Relaxed surfaces of HgTiTeO6 (P312)

Miller indices refer to the conventional cell with roughly a = 5.2 Å, c = 4.8 Å. A slab's termination, or an adsorbate's site, needn't be the most stable one. Unless it was free, the lattice is the bulk crystal's, which may come from another functional.

A (0001) slab (6 Hg, 36 O, 6 Te and 6 Ti atoms), relaxed in r2SCAN+rVV10:
54
Lattice="5.1881 0 0 0 8.986 0 0 0 29.2388" pbc="T T F"
Hg 0.021 8.972 8.103
O 2.1 0.011 8.596
O 4.121 1.768 8.597
O 4.167 7.182 8.627
O 1.576 2.716 8.663
O 4.57 4.519 8.694
O 1.564 6.269 8.687
Ti 0.012 3.063 9.655
Te 0.015 5.963 9.733
Te 2.571 1.526 9.758
Ti 2.567 7.419 9.816
O 3.275 0.024 10.744
O 0.959 1.606 10.79
O 3.554 2.787 10.794
O 0.688 4.523 10.824
O 3.595 6.148 10.805
O 0.893 7.347 10.802
Hg 5.174 0.052 12.222
Hg 2.603 4.441 12.182
O 1.611 6.161 13.54
O 4.242 7.3 13.534
O 1.962 0.038 13.564
O 4.181 1.694 13.581
O 1.634 2.793 13.585
O 4.532 4.513 13.553
Te 2.59 1.503 14.65
Ti 5.186 3.001 14.643
Te 0.004 5.996 14.589
Ti 2.596 7.494 14.596
O 3.25 0.02 15.686
O 0.983 1.668 15.699
O 3.54 2.807 15.705
O 0.632 4.531 15.674
O 3.601 6.187 15.658
O 0.96 7.286 15.654
Hg 2.608 4.545 17.016
Hg 5.179 8.934 17.057
O 1.906 0.03 18.415
O 4.187 1.655 18.433
O 1.701 2.854 18.437
O 1.635 6.099 18.449
O 4.228 7.28 18.445
O 4.507 4.517 18.495
Ti 0.027 2.926 19.423
Te 2.579 1.47 19.506
Te 0.023 6.019 19.481
Ti 2.582 7.556 19.584
O 3.212 0.026 20.545
O 1.03 1.776 20.552
O 3.615 2.689 20.612
O 0.494 4.504 20.643
O 3.661 6.261 20.641
O 1.018 7.209 20.575
Hg 2.573 4.479 21.135

A (0001) slab (10 Hg, 60 O, 10 Te and 10 Ti atoms), relaxed in r2SCAN+rVV10 with the first 32 atoms held:
90
Lattice="5.1881 0 0 0 8.986 0 0 0 38.9314" pbc="T T F"
O 3.243 0.024 15.678
O 0.993 1.673 15.678
O 3.546 2.796 15.678
O 0.649 4.517 15.678
O 3.587 6.166 15.678
O 0.952 7.289 15.678
Hg 0 0 17.043
Hg 2.594 4.493 17.043
O 1.946 0.024 18.407
O 4.195 1.673 18.407
O 1.642 2.796 18.407
O 4.54 4.517 18.407
O 1.601 6.166 18.407
O 4.236 7.289 18.407
Te 2.594 1.498 19.466
Ti 0 2.995 19.466
Te 0 5.991 19.466
Ti 2.594 7.488 19.466
O 3.243 0.024 20.524
O 0.993 1.673 20.524
O 3.546 2.796 20.524
O 0.649 4.517 20.524
O 3.587 6.166 20.524
O 0.952 7.289 20.524
Hg 0 0 21.889
Hg 2.594 4.493 21.889
O 1.946 0.024 23.254
O 4.195 1.673 23.254
O 1.642 2.796 23.254
O 4.54 4.517 23.254
O 1.601 6.166 23.254
O 4.236 7.289 23.254
Hg 0.02 8.974 8.105
O 2.099 0.011 8.595
O 4.119 1.769 8.596
O 4.167 7.182 8.627
O 1.575 2.717 8.662
O 4.57 4.519 8.694
O 1.564 6.269 8.687
Ti 0.012 3.062 9.657
Te 0.015 5.962 9.734
Te 2.57 1.528 9.757
Ti 2.568 7.421 9.813
O 3.276 0.025 10.741
O 0.957 1.604 10.786
O 3.552 2.79 10.793
O 0.687 4.524 10.826
O 3.595 6.15 10.807
O 0.893 7.346 10.802
Hg 5.174 0.035 12.22
Hg 2.603 4.453 12.184
O 1.961 0.022 13.556
O 4.189 1.684 13.561
O 1.636 2.787 13.561
O 4.535 4.518 13.561
O 1.602 6.163 13.558
O 4.237 7.292 13.557
Te 2.593 1.495 14.622
Ti 0 3 14.624
Te 0 5.993 14.616
Ti 2.593 7.484 14.616
Te 2.594 1.5 24.316
Ti 0.001 2.991 24.315
Te 0.001 5.988 24.309
Ti 2.594 7.493 24.308
O 3.247 0.025 25.371
O 0.992 1.67 25.373
O 3.545 2.799 25.374
O 0.634 4.515 25.375
O 3.593 6.177 25.371
O 0.958 7.28 25.371
Hg 2.609 4.528 26.711
Hg 5.179 8.946 26.747
O 1.907 0.031 28.106
O 4.187 1.657 28.124
O 1.701 2.853 28.129
O 1.637 6.097 28.145
O 4.23 7.283 28.138
O 4.507 4.518 28.19
Ti 0.026 2.928 29.118
Te 2.579 1.469 29.197
Te 0.024 6.021 29.174
Ti 2.582 7.555 29.275
O 3.212 0.026 30.237
O 1.03 1.776 30.244
O 3.615 2.689 30.304
O 0.495 4.504 30.337
O 3.663 6.262 30.335
O 1.019 7.21 30.269
Hg 2.574 4.481 30.827
